Relaxed crystal structures

Ta4Fe4Si7 (I4/mmm), relaxed in r2SCAN:
{"group": "I4/mmm", "cell": {"a": 12.691, "c": 4.867}, "sites": [["Ta", "8h", 0.3665, 0.3665, 0], ["Ta", "8i", 0.1889, 0, 0], ["Fe", "16k", 0.1494, 0.6494, 0.25], ["Si", "4e", 0, 0, 0.2502], ["Si", "8h", 0.2074, 0.2074, 0], ["Si", "8i", 0.4067, 0, 0], ["Si", "8j", 0.2059, 0.5, 0]]}

TaCoB (Pmmn), relaxed in r2SCAN:
{"group": "Pmmn", "origin": 2, "cell": {"a": 3.216, "b": 17.082, "c": 5.922}, "sites": [["Ta", "2a", 0.25, 0.25, 0.1445], ["Ta", "4e", 0.25, 0.0708, 0.032], ["Ta", "4e", 0.25, 0.1259, 0.5271], ["Co", "2b", 0.25, 0.75, 0.5107], ["Co", "4e", 0.25, 0.524, 0.6448], ["Co", "4e", 0.25, 0.6771, 0.1441], ["B", "2a", 0.25, 0.25, 0.7329], ["B", "4e", 0.25, 0.5481, 0.2647], ["B", "4e", 0.25, 0.6485, 0.7654]]}
